Relaxed crystal structures

BaGa2Ge2O8 (P21/c), relaxed in HSE06:
{"group": "P2_1/c", "cell": {"a": 8.797, "b": 9.971, "c": 9.425, "beta": 90.41}, "sites": [["Ba", "4e", 0.2496, 0.086, 0.1076], ["Ga", "4e", 0.0697, 0.6921, 0.062], ["Ga", "4e", 0.4331, 0.0805, 0.7269], ["Ge", "4e", 0.0631, 0.0837, 0.7341], ["Ge", "4e", 0.4391, 0.6964, 0.0655], ["O", "4e", 0.0078, 0.0752, 0.3054], ["O", "4e", 0.0567, 0.634, 0.6273], ["O", "4e", 0.0624, 0.193, 0.5906], ["O", "4e", 0.245, 0.0851, 0.8113], ["O", "4e", 0.2603, 0.645, 0.0105], ["O", "4e", 0.4323, 0.1936, 0.5754], ["O", "4e", 0.4415, 0.6373, 0.6264], ["O", "4e", 0.4901, 0.0874, 0.3032]]}

BaZn2(PO4)2 (P21/c), relaxed in HSE06:
{"group": "P2_1/c", "cell": {"a": 8.618, "b": 9.797, "c": 9.212, "beta": 91.37}, "sites": [["Ba", "4e", 0.2468, 0.0834, 0.1044], ["Zn", "4e", 0.0833, 0.6819, 0.0583], ["Zn", "4e", 0.4264, 0.0746, 0.7093], ["P", "4e", 0.0579, 0.0885, 0.7417], ["P", "4e", 0.4532, 0.7036, 0.0735], ["O", "4e", 0.0059, 0.0507, 0.3078], ["O", "4e", 0.0447, 0.6325, 0.6312], ["O", "4e", 0.053, 0.1914, 0.6166], ["O", "4e", 0.2251, 0.079, 0.8037], ["O", "4e", 0.2966, 0.6541, 0.0141], ["O", "4e", 0.4253, 0.1971, 0.5466], ["O", "4e", 0.4451, 0.647, 0.6261], ["O", "4e", 0.4904, 0.1095, 0.301]]}

BaZn2(AsO4)2 (P21/c), relaxed in HSE06:
{"group": "P2_1/c", "cell": {"a": 8.846, "b": 10.054, "c": 9.489, "beta": 91.51}, "sites": [["Ba", "4e", 0.249, 0.0841, 0.1089], ["Zn", "4e", 0.0782, 0.6862, 0.057], ["Zn", "4e", 0.4289, 0.076, 0.7174], ["As", "4e", 0.0602, 0.0859, 0.7423], ["As", "4e", 0.4482, 0.7015, 0.0678], ["O", "4e", 0.01, 0.0622, 0.3087], ["O", "4e", 0.0604, 0.1958, 0.6094], ["O", "4e", 0.0528, 0.6306, 0.6247], ["O", "4e", 0.236, 0.0779, 0.8154], ["O", "4e", 0.2817, 0.6438, 0.0077], ["O", "4e", 0.4241, 0.1989, 0.5612], ["O", "4e", 0.4384, 0.6394, 0.624], ["O", "4e", 0.4852, 0.1011, 0.3013]]}

SrZn2(AsO4)2 (P21/c), relaxed in HSE06:
{"group": "P2_1/c", "cell": {"a": 8.642, "b": 9.777, "c": 9.343, "beta": 91.8}, "sites": [["Sr", "4e", 0.25, 0.0833, 0.1152], ["Zn", "4e", 0.0771, 0.6864, 0.0486], ["Zn", "4e", 0.4266, 0.0733, 0.7213], ["As", "4e", 0.0588, 0.0832, 0.7497], ["As", "4e", 0.4515, 0.7042, 0.0627], ["O", "4e", 0.0172, 0.064, 0.3125], ["O", "4e", 0.0623, 0.6251, 0.6188], ["O", "4e", 0.0679, 0.2002, 0.6186], ["O", "4e", 0.2357, 0.0689, 0.8304], ["O", "4e", 0.2845, 0.6356, 0.0036], ["O", "4e", 0.4184, 0.2067, 0.5681], ["O", "4e", 0.4312, 0.6333, 0.6198], ["O", "4e", 0.4741, 0.1032, 0.3049]]}
